Relaxed structures from a DFT study of one Al atom on free-standing monolayer h-BN with a four-atom hole (one N and its three neighbours) whose 6 rim atoms each carry one H

They can include metastable forms and reference structures, such as a clean host or a free molecule. Learned potentials proposed many of the starting structures, and made any amorphous part.

A slab (AlB33H6N35, net moment 1 μB), relaxed in r2SCAN+rVV10:
75
Lattice="14.9964 0 0 -7.4982 12.9873 0 0 0 14" pbc="T T F"
H 1.76 0.452 5.497
N -4.903 12.947 5.769
H 7.947 11.294 5.857
B -4.943 11.521 5.896
N -6.182 10.805 6.02
B 3.778 0.742 6.052
N -3.712 10.816 6.065
N 5.018 0.018 6.164
N 3.741 2.177 6.243
B -3.74 9.386 6.244
B -2.477 11.558 6.153
B 6.256 0.745 6.324
B 4.995 2.907 6.33
N -4.999 8.677 6.348
N -2.497 8.674 6.33
B -1.248 9.399 6.319
B 8.746 9.393 6.323
N -1.241 10.841 6.272
N 7.497 0.023 6.421
N 6.247 2.188 6.372
B 2.499 2.917 6.396
N 2.499 4.362 6.35
N 4.997 4.352 6.388
B 1.249 5.089 6.41
B 3.748 5.079 6.362
N -1.258 6.525 6.45
N 1.248 6.527 6.389
N 3.748 6.522 6.396
B -2.505 7.238 6.439
B -0.005 7.24 6.399
B 2.497 7.242 6.403
N -0.003 8.681 6.37
B 1.243 9.402 6.43
B -0.001 11.567 6.388
H 13.777 1.265 6.524
B 7.495 2.91 6.503
N -0.007 4.393 6.488
N 7.493 4.354 6.519
B -1.263 5.088 6.525
B 6.245 5.077 6.47
N -3.755 6.519 6.518
N 6.246 6.524 6.512
N 8.741 6.524 6.524
B 4.994 7.243 6.49
B 9.994 7.238 6.478
B 7.493 7.254 6.537
N 2.491 8.68 6.456
N 1.238 10.843 6.479
B 8.738 0.744 6.588
N 8.74 2.188 6.619
N -1.245 2.266 6.618
N 1.241 2.277 6.611
B -0.007 2.963 6.576
N -2.51 4.361 6.645
N 9.991 4.351 6.637
B 8.743 5.076 6.562
B 11.239 5.078 6.614
N 4.986 8.679 6.608
N 7.494 8.71 6.572
B 3.731 9.395 6.607
N 9.97 0.017 6.743
B 9.995 2.903 6.715
B 12.485 2.913 6.726
B 2.471 11.561 6.669
B 6.227 9.399 6.794
N 3.703 10.824 6.769
H 1.197 1.319 6.93
N 11.241 2.177 6.874
B 11.198 0.728 7.032
N 6.128 10.77 7.203
B 4.902 11.512 7.163
N 4.822 12.915 7.442
H 6.946 11.273 7.531
H 13.118 0.366 7.877
Al -5.741 12.219 8.502

A slab (AlB33H6N35, net moment 1 μB), relaxed in r2SCAN+rVV10:
75
Lattice="14.9964 0 0 -7.4982 12.9873 0 0 0 14" pbc="T T F"
H 1.232 1.431 5.07
N 1.232 2.342 5.496
H 13.695 1.289 5.579
N -1.284 2.276 5.783
B -0.03 2.969 5.776
B 2.487 2.933 5.883
N 3.722 2.175 6.044
N -0.02 4.369 6.111
N 2.487 4.355 6.134
N 4.99 0.007 6.23
B 3.748 0.738 6.204
B 4.979 2.896 6.193
B 12.48 2.898 6.183
B 1.234 5.075 6.184
N 7.485 0.006 6.321
B 6.24 0.729 6.259
N 6.231 2.173 6.268
N 4.984 4.338 6.282
N 12.48 4.34 6.304
B -1.27 5.067 6.266
B 3.734 5.063 6.286
N 1.233 6.506 6.329
N -3.738 10.808 6.332
N -1.26 10.827 6.337
H 7.932 11.296 6.34
B -2.501 11.547 6.3
B 8.735 0.725 6.403
N 8.737 2.169 6.409
N 11.255 2.156 6.431
B 7.485 2.891 6.365
B 9.996 2.882 6.426
N 7.482 4.334 6.423
N 9.985 4.329 6.435
B 6.232 5.056 6.422
B 11.233 5.053 6.425
N -1.267 6.503 6.371
N 3.731 6.499 6.419
B -2.515 7.216 6.434
B -0.018 7.223 6.367
B 2.481 7.22 6.414
N -2.513 8.657 6.418
N -0.019 8.664 6.396
B -3.759 9.371 6.434
B -1.266 9.383 6.383
B 1.229 9.383 6.441
N 1.226 10.826 6.436
B -4.972 11.521 6.373
B -0.014 11.55 6.358
N -4.957 12.953 6.383
N 9.975 0.002 6.525
H 1.666 0.461 6.476
B 8.733 5.053 6.478
N 11.232 6.495 6.486
N 2.474 8.658 6.493
N -6.2 10.802 6.488
N 6.23 6.496 6.559
N 8.728 6.498 6.566
B 4.977 7.216 6.554
B 7.477 7.223 6.645
B 9.983 7.213 6.552
N 9.984 8.656 6.558
B 3.715 9.373 6.642
B 8.731 9.369 6.627
B 2.468 11.546 6.555
B 11.223 0.722 6.671
N 4.966 8.65 6.7
N 3.695 10.811 6.71
N 7.474 8.671 6.791
B 6.199 9.364 6.949
B 4.899 11.518 7.057
N 4.876 12.95 7.07
N 6.08 10.748 7.317
H 13.21 0.45 7.363
H 6.851 11.241 7.748
Al -5.835 12.352 8.93

A slab (AlB33H6N35, net moment 1 μB), relaxed in r2SCAN+rVV10:
75
Lattice="14.9964 0 0 -7.4982 12.9873 0 0 0 14" pbc="T T F"
H 1.264 1.392 5.287
N 1.264 2.345 5.607
H 13.747 1.296 5.695
N -1.248 2.286 5.882
B 0.008 2.976 5.879
B 2.519 2.935 5.974
N 3.758 2.182 6.13
N 0.014 4.38 6.202
N 2.521 4.363 6.21
N 5.026 0.01 6.294
B 3.774 0.738 6.272
B 6.274 0.732 6.334
N 6.268 2.176 6.34
B 5.012 2.896 6.267
B 12.521 2.904 6.285
N 5.019 4.342 6.347
B 1.268 5.081 6.273
N 7.524 0.009 6.414
B 7.52 2.892 6.442
N -2.483 4.347 6.414
B -1.235 5.074 6.372
B 3.767 5.064 6.355
N 1.265 6.514 6.428
N -1.227 10.833 6.448
H 7.966 11.314 6.362
B -2.472 11.556 6.404
N -4.924 12.962 6.43
B 8.772 0.728 6.502
N 8.775 2.17 6.499
N 11.296 2.154 6.529
B 10.035 2.883 6.524
N 7.518 4.337 6.494
N 10.02 4.332 6.537
B 6.266 5.055 6.482
B 11.268 5.06 6.537
N -1.236 6.512 6.486
N 3.764 6.503 6.494
B 0.013 7.229 6.479
B 2.512 7.222 6.512
N 0.013 8.671 6.515
B -1.236 9.391 6.505
N -3.712 10.819 6.474
B -4.943 11.548 6.495
B 0.019 11.555 6.462
N 10.017 0.003 6.635
B 8.768 5.056 6.564
N -3.735 6.504 6.607
N 6.263 6.499 6.611
B -2.485 7.225 6.56
B 5.009 7.209 6.627
N -2.484 8.666 6.552
N 2.508 8.661 6.612
B -3.731 9.384 6.579
B 1.259 9.388 6.559
N -6.186 10.822 6.62
N 1.263 10.83 6.551
H 1.728 0.44 6.739
N 8.759 6.505 6.651
B 7.507 7.223 6.706
B 10.013 7.223 6.672
N -4.988 8.669 6.703
B 2.502 11.549 6.674
B 11.27 0.72 6.755
N 4.999 8.645 6.817
B 3.742 9.368 6.775
B 8.758 9.387 6.759
N 7.492 8.679 6.863
N 3.733 10.808 6.856
B 6.228 9.335 7.081
N 4.936 12.93 7.133
B 4.927 11.515 7.212
H 13.29 0.407 7.431
N 6.12 10.719 7.68
H 5.92 10.486 8.665
Al 7.838 11.803 8.713

A slab (AlB33H6N35, net moment 1 μB), relaxed in r2SCAN+rVV10:
75
Lattice="14.9964 0 0 -7.4982 12.9873 0 0 0 14" pbc="T T F"
H -5.994 10.47 5.699
Al 7.04 11.668 5.818
H 1.165 1.492 6.031
H 13.75 1.34 6.473
N 1.225 2.388 6.492
N -6.185 10.715 6.685
N -1.28 2.307 6.793
B -0.03 3.004 6.814
B 2.48 2.942 6.91
H 1.615 0.346 7.149
N 3.712 2.17 7.074
B -4.955 11.499 7.07
B 3.725 0.722 7.176
B 4.968 2.89 7.245
B 12.489 2.905 7.222
N -0.011 4.386 7.221
N 2.491 4.362 7.207
N -4.97 12.902 7.166
N 4.982 0.005 7.29
N 6.224 2.172 7.345
N 4.984 4.337 7.321
B 1.243 5.086 7.287
B 3.738 5.069 7.334
B 8.755 9.33 7.273
N -3.73 10.796 7.271
B 6.231 0.73 7.356
B 7.48 2.89 7.429
N -2.507 4.344 7.404
B -1.26 5.073 7.388
B 6.234 5.056 7.428
N 9.999 8.643 7.435
B -3.738 9.362 7.392
B -2.497 11.549 7.356
N 7.479 0.01 7.455
B 8.73 0.731 7.515
N 8.734 2.173 7.488
N 11.256 2.164 7.464
B 9.998 2.884 7.48
N 7.484 4.334 7.452
N 9.989 4.33 7.487
B 8.738 5.047 7.498
B 11.243 5.049 7.505
N -1.255 6.509 7.515
N 1.246 6.518 7.45
N 3.744 6.511 7.453
N 6.242 6.504 7.505
N 8.739 6.494 7.535
B -2.503 7.215 7.541
B -0.005 7.23 7.508
B 2.495 7.233 7.491
B 4.992 7.23 7.507
B 7.492 7.219 7.537
B 9.995 7.2 7.538
N -2.5 8.657 7.505
N -0.006 8.672 7.549
N 7.505 8.681 7.53
B -1.253 9.388 7.512
N -1.257 10.831 7.473
B -0.011 11.557 7.505
N 9.972 0.013 7.636
N 11.243 6.492 7.565
N 2.492 8.673 7.574
N 4.994 8.673 7.591
B 1.242 9.394 7.573
B 3.738 9.392 7.635
B 6.241 9.391 7.649
N 1.233 10.836 7.585
B 11.223 0.738 7.718
N 3.72 10.829 7.738
B 2.476 11.559 7.66
N 6.188 10.818 7.929
B 4.938 11.558 7.949
N 4.893 12.973 8.072
H 13.265 0.483 8.154
H 7.01 11.271 8.301

A slab (AlB33H6N35, net moment 1 μB), relaxed in r2SCAN+rVV10:
75
Lattice="14.9964 0 0 -7.4982 12.9873 0 0 0 14" pbc="T T F"
Al -0.181 1.924 5.497
H 8.152 11.181 6.127
H 1.79 0.385 6.476
N -6.069 10.71 6.567
B -4.895 11.482 6.849
N -4.865 12.915 6.809
B 8.794 9.338 6.979
H 13.279 0.386 7.064
N 7.517 8.652 7.137
B 3.77 0.699 7.221
N -3.701 10.787 7.248
B 7.511 7.21 7.299
N -4.973 8.632 7.272
B -3.723 9.353 7.348
B 6.257 9.362 7.279
N 3.733 2.141 7.442
N 6.259 6.483 7.378
N 8.758 6.481 7.396
B 5.006 7.201 7.401
B 10.01 7.201 7.429
N 5.003 8.639 7.367
N 6.184 10.783 7.377
B -2.478 11.526 7.411
B 4.96 11.506 7.421
N 4.929 12.929 7.38
N -2.485 12.972 7.409
B 6.253 0.709 7.527
N 6.25 2.153 7.504
B 4.994 2.868 7.479
B 7.503 2.876 7.546
N 5.002 4.314 7.492
N 7.505 4.318 7.497
B 3.757 5.042 7.539
B 6.256 5.04 7.454
B 8.755 5.041 7.513
N 3.756 6.481 7.499
N -2.485 8.643 7.54
B 3.75 9.355 7.487
N 3.723 10.791 7.518
H 7.037 11.307 7.468
B 11.245 0.711 7.606
N 8.755 2.157 7.626
N 10.004 4.322 7.642
N -3.743 6.487 7.596
B -2.493 7.208 7.63
B 2.508 7.204 7.58
N 0.008 8.65 7.65
N 2.503 8.641 7.568
B -1.24 9.368 7.589
B 1.256 9.368 7.618
N -1.239 10.81 7.564
N 1.248 10.81 7.628
B 0.004 11.534 7.615
B 2.492 11.53 7.6
N 0.002 12.978 7.621
B 8.749 0.712 7.651
B 2.515 2.883 7.691
B 10.008 2.877 7.682
N 2.509 4.325 7.668
B 11.25 5.05 7.691
N -1.244 6.497 7.746
N 1.261 6.493 7.689
B 0.009 7.212 7.7
N 2.496 12.976 7.658
N 11.266 2.156 7.764
N -2.498 4.341 7.848
B 1.266 5.06 7.772
N 0.014 4.369 7.949
B -1.247 5.068 7.861
N 1.258 2.236 7.989
B 12.491 2.905 7.955
B 0.018 2.95 8.113
H 1.27 1.24 8.15
N -1.237 2.271 8.236
H 13.752 1.3 8.503

A slab (AlB33H6N35, net moment 1 μB), relaxed in r2SCAN+rVV10:
75
Lattice="14.9964 0 0 -7.4982 12.9873 0 0 0 14" pbc="T T F"
Al 5.832 12.263 5.065
H 8.141 11.232 6.264
H 1.774 0.442 6.664
N -6.093 10.739 6.714
B -4.916 11.51 6.988
N -4.893 12.943 6.969
B 8.778 9.357 7.087
N 7.5 8.665 7.234
B 3.752 0.716 7.377
B 7.496 7.217 7.392
N -4.989 8.644 7.356
B -3.737 9.367 7.424
B 6.241 9.363 7.382
N -3.717 10.805 7.353
H 13.301 0.457 7.506
N 6.245 6.493 7.473
N 8.743 6.491 7.488
B 4.99 7.207 7.487
B 9.997 7.21 7.502
N 4.989 8.651 7.469
N 6.173 10.801 7.491
B -2.491 11.539 7.513
N -2.499 12.983 7.537
N 3.719 2.15 7.614
N 6.236 2.163 7.644
B 4.978 2.877 7.622
N 4.989 4.324 7.612
N 7.491 4.329 7.623
B 3.74 5.048 7.625
B 6.24 5.048 7.567
B 8.741 5.051 7.626
N 3.742 6.49 7.564
N 11.241 6.493 7.643
B 2.492 7.211 7.623
N -2.498 8.652 7.582
N 2.49 8.651 7.637
B -1.252 9.378 7.636
B 3.736 9.366 7.602
N -1.25 10.82 7.64
H 7.037 11.297 7.641
B 4.946 11.518 7.63
N 4.931 12.949 7.622
N 7.488 0 7.742
B 6.239 0.72 7.657
B 7.488 2.886 7.685
N 2.494 4.334 7.746
N -1.256 6.501 7.741
N 1.245 6.497 7.694
B -2.504 7.215 7.656
B -0.005 7.217 7.704
N -0.004 8.658 7.679
B 1.243 9.377 7.683
N 1.236 10.82 7.727
N 3.714 10.803 7.697
B -0.01 11.544 7.711
B 2.478 11.541 7.745
N 9.983 0.001 7.813
B 8.733 0.724 7.793
B 11.225 0.732 7.822
N 8.742 2.167 7.78
N 9.989 4.332 7.766
B 1.247 5.06 7.791
B 11.239 5.057 7.768
B 2.494 2.891 7.86
B 9.994 2.889 7.851
N -2.51 4.348 7.917
N -0.003 4.362 7.942
B -1.257 5.069 7.874
N 11.251 2.168 7.988
B 12.487 2.924 8.152
N 1.261 2.266 8.251
B 0.007 2.958 8.261
H 1.278 1.278 8.45
N -1.255 2.327 8.528
H 13.742 1.407 8.935

A slab (AlB33H6N35, net moment 1 μB), relaxed in r2SCAN+rVV10:
75
Lattice="14.9964 0 0 -7.4982 12.9873 0 0 0 14" pbc="T T F"
H 1.257 1.273 5.507
N 1.249 2.244 5.772
H 13.74 1.214 5.855
B -0.006 2.924 5.891
N -1.245 2.209 6.017
B 2.518 2.88 6.049
N -0.002 4.344 6.051
B 1.259 5.042 6.138
N 3.742 2.131 6.24
N 2.51 4.316 6.152
B -1.254 5.035 6.227
B 6.259 0.686 6.348
B 5 2.852 6.319
B 12.493 2.858 6.312
N 12.499 4.3 6.332
B 3.758 5.025 6.308
N -1.249 6.468 6.308
N 1.256 6.472 6.251
B 0.003 7.187 6.296
N 0.004 8.624 6.345
N -2.485 12.95 6.34
B 3.763 0.685 6.395
N 6.253 2.131 6.374
N 5.004 4.296 6.358
N 3.755 6.462 6.401
B -2.497 7.179 6.417
B 2.505 7.183 6.366
N -2.491 8.616 6.428
B -1.245 9.343 6.377
B 1.252 9.343 6.406
N -1.236 10.785 6.368
N 1.25 10.784 6.432
B -2.48 11.504 6.396
B 0.008 11.509 6.382
N 0.009 12.952 6.377
B 8.755 0.683 6.472
N 8.758 2.128 6.496
B 10.014 2.843 6.522
B 7.505 2.85 6.454
N 7.503 4.292 6.502
N 10.006 4.288 6.508
B 6.253 5.016 6.486
B 8.753 5.014 6.545
B 11.251 5.016 6.46
N 11.252 6.456 6.499
N 2.497 8.618 6.455
B -3.738 9.33 6.508
N -3.711 10.765 6.477
H 7.971 11.28 6.526
N 11.275 2.115 6.56
N 6.251 6.456 6.601
N 8.749 6.457 6.619
B 4.999 7.176 6.568
B 10.003 7.175 6.596
N 10.006 8.613 6.629
B 3.735 9.327 6.648
N -6.172 10.757 6.616
B -4.948 11.48 6.574
B 2.489 11.501 6.586
N -4.918 12.903 6.618
N 2.497 12.946 6.59
B 7.497 7.184 6.698
N 4.985 8.606 6.723
B 8.752 9.336 6.716
N 3.713 10.762 6.748
B 11.238 0.674 6.78
H 1.731 0.356 6.943
N 7.491 8.627 6.859
B 6.215 9.313 7.017
B 4.906 11.456 7.149
N 4.876 12.889 7.191
N 6.081 10.684 7.43
H 13.218 0.357 7.524
H 6.857 11.156 7.869
Al 0.187 1.886 8.493

A slab (AlB33H6N35, net moment 1 μB), relaxed in r2SCAN+rVV10:
75
Lattice="14.9964 0 0 -7.4982 12.9873 0 0 0 14" pbc="T T F"
H 1.246 1.4 5.069
N 1.245 2.32 5.474
H 13.709 1.271 5.551
N -1.27 2.259 5.749
B -0.017 2.952 5.74
B 2.5 2.917 5.851
N 3.735 2.162 6.018
B 12.493 2.885 6.139
N 2.5 4.342 6.085
N -0.007 4.356 6.057
B 1.247 5.062 6.126
B 3.761 0.726 6.184
B 6.253 0.717 6.21
N 6.244 2.161 6.224
B 4.992 2.883 6.154
N 4.997 4.325 6.237
B -1.257 5.054 6.208
B 3.747 5.051 6.234
N -2.495 12.982 6.192
B 8.748 0.713 6.344
B 7.498 2.88 6.317
N 12.492 4.327 6.252
N -1.255 6.491 6.304
N 1.246 6.495 6.259
B -0.006 7.211 6.294
B 2.494 7.208 6.345
N -0.006 8.652 6.319
B -1.253 9.371 6.316
N -3.725 10.797 6.302
N -1.247 10.814 6.274
B -2.488 11.535 6.256
B -0.001 11.538 6.289
N 0 12.981 6.259
N 11.267 2.144 6.385
N 8.75 2.157 6.356
B 10.009 2.87 6.377
N 7.495 4.322 6.378
N 9.997 4.318 6.387
B 6.245 5.044 6.377
B 8.746 5.041 6.433
B 11.246 5.041 6.373
N 3.745 6.487 6.359
N 11.244 6.483 6.433
B -2.503 7.204 6.375
N -2.5 8.645 6.361
N 2.488 8.646 6.418
B -3.746 9.359 6.395
B 1.242 9.371 6.363
N 1.24 10.813 6.36
H 7.947 11.287 6.353
B -4.957 11.512 6.369
N -4.941 12.943 6.383
H 1.685 0.452 6.498
N 6.243 6.484 6.513
N 8.741 6.486 6.526
B 4.99 7.204 6.5
B 9.996 7.2 6.511
N 9.997 8.644 6.527
N -6.184 10.793 6.502
B 2.481 11.533 6.486
N 2.489 12.977 6.463
B 11.234 0.709 6.621
B 7.49 7.211 6.607
N 4.979 8.638 6.645
B 3.727 9.361 6.576
B 8.745 9.357 6.613
N 3.707 10.798 6.646
N 7.486 8.658 6.763
B 6.209 9.351 6.912
B 4.907 11.504 7.011
N 4.884 12.936 7.029
H 13.213 0.435 7.333
N 6.084 10.733 7.284
H 6.846 11.225 7.735
Al -5.839 12.263 8.931

A slab (AlB33H6N35, net moment 1 μB), relaxed in r2SCAN+rVV10:
75
Lattice="14.9964 0 0 -7.4982 12.9873 0 0 0 14" pbc="T T F"
H 1.734 0.435 5.523
N -4.924 12.927 5.773
H 7.93 11.274 5.854
B -4.959 11.5 5.879
B 3.762 0.719 6.041
N -6.198 10.784 6.01
N -3.727 10.792 6.022
B -2.491 11.535 6.105
N -2.496 12.981 6.129
N 3.727 2.153 6.235
B -3.754 9.361 6.193
N -1.254 10.817 6.208
B 6.242 0.72 6.281
N 6.234 2.163 6.336
B 4.982 2.882 6.305
N 2.487 4.338 6.326
B 3.736 5.055 6.327
N 1.235 6.502 6.332
N 3.735 6.497 6.347
B -0.018 7.215 6.335
B 2.484 7.218 6.345
N -2.511 8.649 6.266
N -0.016 8.656 6.297
N 9.984 8.652 6.304
B -1.262 9.374 6.25
B 8.732 9.368 6.295
B -0.014 11.542 6.323
B 2.487 2.894 6.395
N 4.984 4.327 6.356
B 1.236 5.065 6.374
B 6.233 5.052 6.432
N -1.271 6.499 6.389
B -2.518 7.213 6.377
B 4.981 7.217 6.444
B 9.981 7.213 6.429
N 2.478 8.656 6.39
B 1.231 9.377 6.36
N 1.226 10.819 6.409
N -0.014 12.986 6.365
B 8.725 0.719 6.534
H 13.771 1.241 6.541
B 7.482 2.885 6.461
N 7.481 4.329 6.478
N -0.019 4.369 6.461
B -1.276 5.063 6.481
B 8.73 5.05 6.518
N 6.233 6.499 6.472
N 8.729 6.499 6.481
N 11.228 6.494 6.463
B 7.48 7.228 6.499
N 7.481 8.684 6.541
B 3.718 9.37 6.55
N -1.255 2.242 6.622
N 8.728 2.163 6.572
N 1.231 2.258 6.632
B -0.017 2.941 6.577
N 9.979 4.325 6.592
N 12.474 4.336 6.604
B 11.227 5.052 6.566
N 4.973 8.654 6.56
B 2.458 11.536 6.609
B 9.982 2.878 6.672
B 12.473 2.889 6.702
N 3.689 10.799 6.714
N 2.459 12.978 6.689
N 11.227 2.151 6.839
B 6.212 9.372 6.76
B 11.182 0.702 6.993
H 1.189 1.305 6.968
B 4.884 11.484 7.127
N 6.109 10.741 7.177
N 4.801 12.886 7.413
H 6.923 11.242 7.519
H 13.09 0.332 7.864
Al -5.755 12.16 8.477

A slab (AlB33H6N35, net moment 1 μB), relaxed in r2SCAN+rVV10:
75
Lattice="14.9964 0 0 -7.4982 12.9873 0 0 0 14" pbc="T T F"
Al 5.753 12.188 5.507
H 1.894 0.336 6.131
H 8.065 11.243 6.475
N -4.809 12.888 6.571
N -6.116 10.742 6.81
B -4.89 11.485 6.854
B 3.81 0.702 6.983
H 13.808 1.297 7.057
N 3.766 2.151 7.139
B 8.78 9.372 7.223
B 2.521 2.888 7.281
B 5.012 2.877 7.301
N -3.693 10.799 7.255
N -2.462 12.978 7.277
B 6.269 0.718 7.431
N 1.254 2.241 7.377
N 6.266 2.162 7.397
N -1.232 2.255 7.377
B 0.016 2.939 7.421
N 2.52 4.335 7.371
N 5.015 4.325 7.382
B 3.767 5.052 7.406
N -4.976 8.653 7.415
N 7.513 8.684 7.444
B -3.721 9.37 7.418
B -2.461 11.535 7.354
H 1.228 1.24 7.465
B 7.512 2.884 7.513
N 7.513 4.329 7.498
N 0.017 4.368 7.521
B 6.264 5.05 7.457
B 1.274 5.062 7.492
B 8.761 5.051 7.547
N 3.765 6.493 7.506
N 6.265 6.498 7.497
N 8.761 6.498 7.507
B 5.012 7.212 7.545
B 7.514 7.228 7.482
B 10.013 7.217 7.532
N -1.228 10.818 7.547
N 8.76 2.162 7.639
B 12.507 2.893 7.602
N 10.01 4.326 7.625
B -1.239 5.064 7.603
N -3.738 6.496 7.625
N -1.238 6.502 7.633
N 1.268 6.499 7.574
B -2.487 7.217 7.621
B 0.015 7.215 7.625
B 2.515 7.212 7.586
N -2.481 8.655 7.571
B -1.233 9.377 7.597
B 0.011 11.542 7.634
N 0.011 12.985 7.597
B 8.751 0.719 7.689
B 10.012 2.881 7.679
N -2.489 4.337 7.658
B 11.258 5.054 7.652
N 2.508 8.648 7.695
N 0.013 8.655 7.657
N 5.009 8.651 7.674
B 1.259 9.373 7.707
B 6.261 9.367 7.692
N 1.251 10.816 7.75
N 11.266 2.152 7.758
B 3.751 9.36 7.777
N 2.492 12.98 7.846
B 11.229 0.718 7.949
B 2.488 11.533 7.862
N 3.723 10.79 7.95
N 6.193 10.781 7.985
H 7.061 11.269 8.144
B 4.954 11.497 8.108
N 4.916 12.923 8.226
H 13.25 0.429 8.493

A slab (AlB33H6N35, net moment 1 μB), relaxed in r2SCAN+rVV10:
75
Lattice="14.9964 0 0 -7.4982 12.9873 0 0 0 14" pbc="T T F"
Al 5.931 11.861 5.51
H 1.244 1.465 6.132
H 13.777 1.349 6.492
N 1.265 2.366 6.584
N -1.245 2.304 6.832
B 0.01 2.995 6.877
B 2.521 2.932 6.998
H 8.036 11.289 7.046
N 3.754 2.169 7.147
B 12.515 2.901 7.249
B 3.771 0.721 7.285
B 5.006 2.884 7.312
N 2.518 4.348 7.303
N 0.016 4.372 7.29
B 6.267 0.718 7.418
N 6.262 2.163 7.392
N -2.484 4.334 7.446
N 5.014 4.328 7.411
B 1.269 5.07 7.39
N -6.153 10.774 7.371
B -4.936 11.513 7.418
N -4.922 12.934 7.372
N -2.474 12.984 7.38
H 1.697 0.425 7.458
N 11.285 2.147 7.465
N 8.768 2.159 7.512
B 7.513 2.882 7.469
B 10.024 2.875 7.501
N 7.514 4.325 7.509
N 10.016 4.32 7.527
B 6.262 5.046 7.524
B -1.236 5.062 7.456
B 3.765 5.052 7.453
N -3.699 10.8 7.529
B -2.469 11.541 7.507
N 0.016 12.983 7.524
B 8.761 0.716 7.563
B 8.764 5.044 7.561
B 11.265 5.045 7.559
N -1.235 6.493 7.616
N 1.265 6.496 7.59
N 3.761 6.486 7.623
N 8.76 6.488 7.636
B 0.014 7.212 7.642
B -3.723 9.364 7.62
B 8.767 9.367 7.603
N -1.228 10.818 7.601
B 0.014 11.541 7.613
B 11.251 0.721 7.711
N -3.733 6.484 7.654
N 6.261 6.487 7.65
B -2.483 7.207 7.657
B 2.511 7.207 7.67
B 5.007 7.202 7.706
B 7.51 7.213 7.686
B 10.014 7.205 7.669
N -4.978 8.645 7.669
N -2.478 8.647 7.665
N 0.012 8.653 7.701
B -1.234 9.375 7.661
B 1.257 9.373 7.744
N 1.254 10.817 7.727
N 2.507 12.982 7.693
N 2.502 8.644 7.785
N 7.505 8.663 7.76
B 2.492 11.538 7.8
N 4.998 8.638 7.861
B 3.743 9.358 7.885
B 6.246 9.349 7.956
N 3.718 10.799 7.969
N 4.944 12.943 8.003
B 4.946 11.512 8.123
H 13.3 0.462 8.159
N 6.163 10.766 8.232
H 7.01 11.245 8.49

A slab (B33H6N35), relaxed in r2SCAN+rVV10:
74
Lattice="14.9964 0 0 -7.4982 12.9873 0 0 0 14" pbc="T T F"
H 1.263 1.403 5.705
H 13.709 1.292 6.122
N 1.253 2.332 6.092
N -1.263 2.269 6.366
B -0.007 2.964 6.354
B 2.51 2.927 6.471
N 3.742 2.171 6.639
N 0 4.365 6.681
N 2.507 4.352 6.709
N 5.01 0.001 6.816
B 3.759 0.727 6.794
B 6.257 0.723 6.845
B 4.997 2.889 6.784
B 12.499 2.894 6.761
B -1.25 5.064 6.837
B 1.255 5.072 6.755
H 7.953 11.282 6.84
N 7.505 0.001 6.911
N 6.251 2.167 6.857
N -2.497 4.335 6.883
N 5.003 4.332 6.872
B 3.754 5.058 6.869
N -1.248 6.499 6.942
N 1.253 6.503 6.901
B 0.001 7.22 6.94
N -1.24 10.822 6.937
B -2.486 11.544 6.911
B 8.753 0.72 6.994
N 11.275 2.15 7.011
N 8.757 2.163 6.996
B 7.503 2.886 6.953
B 10.015 2.878 7.01
N 7.502 4.328 7.014
N 10.005 4.324 7.022
B 11.253 5.049 7.008
B 6.251 5.05 7.013
N 3.75 6.494 7.006
B -2.497 7.213 7.017
B 2.501 7.216 6.997
N -2.493 8.653 7.015
N 0.001 8.659 6.978
B -3.741 9.37 7.047
B -1.247 9.38 6.975
B 1.248 9.379 7.03
N -6.185 10.789 7.013
N -3.722 10.808 6.978
N 1.248 10.821 7.031
B -4.964 11.525 6.985
B 0.005 11.545 6.951
N -4.936 12.949 6.965
B 8.752 5.048 7.066
N -3.745 6.49 7.073
B 4.995 7.209 7.146
B 10.002 7.21 7.143
N 2.494 8.653 7.086
N 2.496 12.984 7.121
H 1.709 0.46 7.15
N 6.249 6.49 7.15
N 8.748 6.493 7.153
B 7.496 7.218 7.228
N -4.993 8.651 7.157
B 3.734 9.367 7.244
B 8.749 9.371 7.19
B 2.489 11.54 7.156
B 11.241 0.717 7.255
N 4.984 8.642 7.299
N 3.718 10.806 7.321
N 7.491 8.665 7.362
B 6.22 9.353 7.534
B 4.927 11.512 7.655
N 4.899 12.947 7.653
H 13.23 0.469 7.903
N 6.107 10.738 7.911
H 6.917 11.195 8.295
